Relaxed point defects in Y9Co8Ga7 (Pm)

Each is one defect in a periodic cell, named by the atoms that it adds and removes. Nearby atoms may have rearranged, and its site needn't be the most stable one. Unless it was free, the lattice is the bulk crystal's, which may come from another functional.

One Y vacancy (Co32Ga28Y35, net moment 1 μB), relaxed in r2SCAN:
95
Lattice="7.2844 -8.9516 -0.0061 14.5688 0 -0.0121 14.6298 -17.9031 13.8282" pbc="T T T"
Y 14.675 -8.958 0.379
Y 7.416 -8.903 0.438
Y 7.415 -4.513 0.437
Y 14.675 -4.457 0.379
Y 18.487 -8.912 1.043
Y 3.917 -4.504 1.056
Y 11.063 -8.881 1.177
Y 11.063 -4.535 1.177
Ga 20.433 -11.238 1.855
Ga 13.148 -11.129 1.861
Ga 6.097 -6.708 1.934
Co 8.84 -6.707 1.851
Ga 13.217 -6.708 1.868
Co 15.66 -6.708 1.904
Co 15.642 -11.292 2.087
Co 22.926 -11.076 2.081
Co 20.167 -9.12 3.073
Co 13.353 -8.925 3.078
Co 13.353 -4.489 3.078
Co 5.597 -4.294 3.085
Y 16.106 -8.857 3.424
Y 16.105 -4.559 3.424
Y 8.067 -8.432 3.783
Y 8.068 -4.983 3.784
Y 18.151 -11.316 3.991
Y 10.867 -11.051 3.997
Y 10.991 -6.707 4.005
Y 18.603 -6.708 4.026
Y 21.598 -11.267 4.787
Y 14.314 -11.1 4.793
Y 14.298 -6.708 4.855
Ga 19.716 -13.439 5.416
Ga 12.439 -13.333 5.448
Ga 19.723 -9.034 5.442
Ga 12.431 -8.928 5.422
Co 17.238 -13.426 5.739
Co 9.954 -8.942 5.745
Co 24.567 -13.39 5.762
Co 17.281 -8.977 5.769
Ga 16.784 -15.66 6.633
Co 19.409 -15.659 6.585
Co 19.366 -11.227 6.592
Co 12.082 -11.14 6.598
Ga 24.184 -15.659 6.653
Co 26.773 -15.659 6.665
Ga 16.82 -11.204 6.749
Ga 9.535 -11.164 6.755
Y 22.134 -17.891 7.438
Y 14.789 -17.816 7.406
Y 14.789 -13.503 7.406
Y 22.134 -13.428 7.438
Y 18.433 -17.88 8.169
Y 25.716 -17.893 8.199
Y 11.148 -13.425 8.212
Y 18.433 -13.439 8.169
Ga 20.533 -20.139 8.758
Ga 27.817 -20.132 8.751
Ga 20.553 -15.659 8.756
Ga 13.254 -15.659 8.857
Co 23.052 -20.156 9.007
Co 30.336 -20.115 9.001
Co 15.844 -15.66 9.003
Co 23.106 -15.66 8.986
Co 20.817 -17.891 9.984
Co 28.112 -17.903 9.968
Co 13.543 -13.416 9.98
Co 20.816 -13.428 9.984
Ga 16.065 -17.894 10.21
Ga 23.349 -17.906 10.211
Ga 16.065 -13.425 10.21
Ga 23.349 -13.413 10.211
Y 18.175 -15.659 10.785
Y 18.129 -20.129 10.859
Y 25.413 -20.141 10.853
Y 25.427 -15.659 10.874
Y 21.789 -15.659 11.548
Y 21.772 -20.144 11.565
Y 29.056 -20.127 11.559
Y 14.51 -15.66 11.562
Ga 19.72 -22.359 12.159
Ga 26.978 -22.379 12.181
Ga 19.693 -17.892 12.187
Ga 27.005 -17.911 12.153
Co 24.444 -22.364 12.427
Co 31.712 -22.354 12.417
Co 17.16 -17.906 12.433
Co 24.428 -17.916 12.424
Ga 24.232 -24.611 13.443
Co 26.756 -24.611 13.391
Co 34.104 -24.611 13.373
Co 26.707 -20.174 13.392
Co 19.422 -20.096 13.399
Ga 31.451 -24.611 13.614
Ga 16.857 -20.138 13.69
Ga 24.141 -20.133 13.684
